Relaxed crystal structures

Ti3Ag3C2 (R-3m), relaxed in r2SCAN:
{"group": "R-3m", "cell": {"a": 3.063, "c": 41.623}, "sites": [["Ti", "3a", 0, 0, 0], ["Ti", "6c", 0, 0, 0.2766], ["C", "6c", 0, 0, 0.3646], ["Ag", "6c", 0, 0, 0.112], ["Ag", "3b", 0, 0, 0.5]]}

TiAg2C (I4/mmm), relaxed in r2SCAN:
{"group": "I4/mmm", "cell": {"a": 3.02, "c": 37.105}, "sites": [["C", "2a", 0, 0, 0], ["Ti", "2b", 0, 0, 0.5], ["Ti", "4e", 0, 0, 0.0565], ["C", "4e", 0, 0, 0.4412], ["Ag", "4e", 0, 0, 0.3806], ["Ag", "4e", 0, 0, 0.1714], ["Ag", "4e", 0, 0, 0.2759]]}

Ti3Ag7C2 (P-3m1), relaxed in r2SCAN:
{"group": "P-3m1", "cell": {"a": 3.024, "c": 23.18}, "sites": [["Ti", "1a", 0, 0, 0], ["Ti", "2d", "1/3", "2/3", 0.8972], ["C", "2d", "1/3", "2/3", 0.0563], ["Ag", "2c", 0, 0, 0.2032], ["Ag", "2d", "1/3", "2/3", 0.3032], ["Ag", "2d", "1/3", "2/3", 0.5983], ["Ag", "1b", 0, 0, 0.5]]}

Ti3Al7C2 (P-3m1), relaxed in r2SCAN:
{"group": "P-3m1", "cell": {"a": 3.004, "c": 22.584}, "sites": [["Ti", "1a", 0, 0, 0], ["Ti", "2d", "1/3", "2/3", 0.8939], ["C", "2d", "1/3", "2/3", 0.0576], ["Al", "2c", 0, 0, 0.2069], ["Al", "2d", "1/3", "2/3", 0.3053], ["Al", "2d", "1/3", "2/3", 0.5979], ["Al", "1b", 0, 0, 0.5]]}

Ti4Ag9C3 (R-3m), relaxed in r2SCAN:
{"group": "R-3m", "cell": {"a": 3.029, "c": 90.535}, "sites": [["C", "3a", 0, 0, 0], ["Ti", "6c", 0, 0, 0.32], ["C", "6c", 0, 0, 0.3617], ["Ti", "6c", 0, 0, 0.0401], ["Ag", "6c", 0, 0, 0.2676], ["Ag", "6c", 0, 0, 0.4245], ["Ag", "6c", 0, 0, 0.1164], ["Ag", "6c", 0, 0, 0.1919], ["Ag", "3b", 0, 0, 0.5]]}

Ti3Ag5Au2C2 (P-3m1), relaxed in r2SCAN:
{"group": "P-3m1", "cell": {"a": 3.04, "c": 22.855}, "sites": [["Ti", "1a", 0, 0, 0], ["Ti", "2d", "1/3", "2/3", 0.8956], ["C", "2d", "1/3", "2/3", 0.0569], ["Au", "2c", 0, 0, 0.1996], ["Ag", "2d", "1/3", "2/3", 0.3016], ["Ag", "2d", "1/3", "2/3", 0.5993], ["Ag", "1b", 0, 0, 0.5]]}

Ti4Ag9C3 (P-3m1), relaxed in r2SCAN:
{"group": "P-3m1", "cell": {"a": 3.025, "c": 30.276}, "sites": [["C", "1a", 0, 0, 0], ["Ti", "2d", "1/3", "2/3", 0.0399], ["C", "2d", "1/3", "2/3", 0.9152], ["Ti", "2c", 0, 0, 0.12], ["Ag", "2d", "1/3", "2/3", 0.1969], ["Ag", "2c", 0, 0, 0.2737], ["Ag", "2d", "1/3", "2/3", 0.6509], ["Ag", "2d", "1/3", "2/3", 0.4245], ["Ag", "1b", 0, 0, 0.5]]}

Ti4Ag9C3 (P2/m), relaxed in PBEsol:
{"group": "P2/m", "cell": {"a": 5.161, "b": 2.987, "c": 60.178, "beta": 89.95}, "sites": [["C", "1a", 0, 0, 0], ["C", "1e", 0.5, 0.5, 0], ["Ti", "2m", 0.3389, 0, 0.0197], ["Ti", "2n", 0.8256, 0.5, 0.0202], ["C", "2m", 0.6652, 0, 0.0414], ["Ti", "2m", -0.0121, 0, 0.0637], ["Ti", "2n", 0.506, 0.5, 0.0626], ["C", "2m", 0.3271, 0, 0.0824], ["C", "2n", 0.83, 0.5, 0.0825], ["Ti", "2m", 0.6608, 0, 0.1036], ["Ti", "2n", 0.1647, 0.5, 0.1031], ["C", "2m", -0.0047, 0, 0.1252], ["C", "2n", 0.4959, 0.5, 0.1252], ["Ti", "2m", 0.3286, 0, 0.1432], ["Ti", "2n", 0.8292, 0.5, 0.1433], ["Ag", "2m", 0.6628, 0, 0.1814], ["Ag", "2n", 0.1628, 0.5, 0.1815], ["Ag", "2m", -0.0036, 0, 0.2195], ["Ag", "2n", 0.4967, 0.5, 0.2195], ["Ag", "2m", 0.3302, 0, 0.2569], ["Ag", "2n", 0.8303, 0.5, 0.2569], ["Ag", "2m", 0.664, 0, 0.2943], ["Ag", "2n", 0.164, 0.5, 0.2943], ["Ag", "2m", -0.0022, 0, 0.3317], ["Ag", "2n", 0.4979, 0.5, 0.3317], ["Ag", "2m", 0.3316, 0, 0.3691], ["Ag", "2n", 0.8316, 0.5, 0.3691], ["Ag", "2m", 0.6655, 0, 0.4065], ["Ag", "2n", 0.1655, 0.5, 0.4065], ["Ag", "2m", -0.0007, 0, 0.4439], ["Ag", "2n", 0.4993, 0.5, 0.4439], ["Ag", "2m", 0.3331, 0, 0.4813], ["Ag", "2n", 0.8331, 0.5, 0.4813]]}

Ti4Ag9C3 (R-3m), relaxed in PBEsol:
{"group": "R-3m", "cell": {"a": 2.995, "c": 89.578}, "sites": [["C", "3a", 0, 0, 0], ["Ti", "6c", 0, 0, 0.3199], ["C", "6c", 0, 0, 0.3617], ["Ti", "6c", 0, 0, 0.0403], ["Ag", "6c", 0, 0, 0.2674], ["Ag", "6c", 0, 0, 0.4247], ["Ag", "6c", 0, 0, 0.1165], ["Ag", "6c", 0, 0, 0.1918], ["Ag", "3b", 0, 0, 0.5]]}
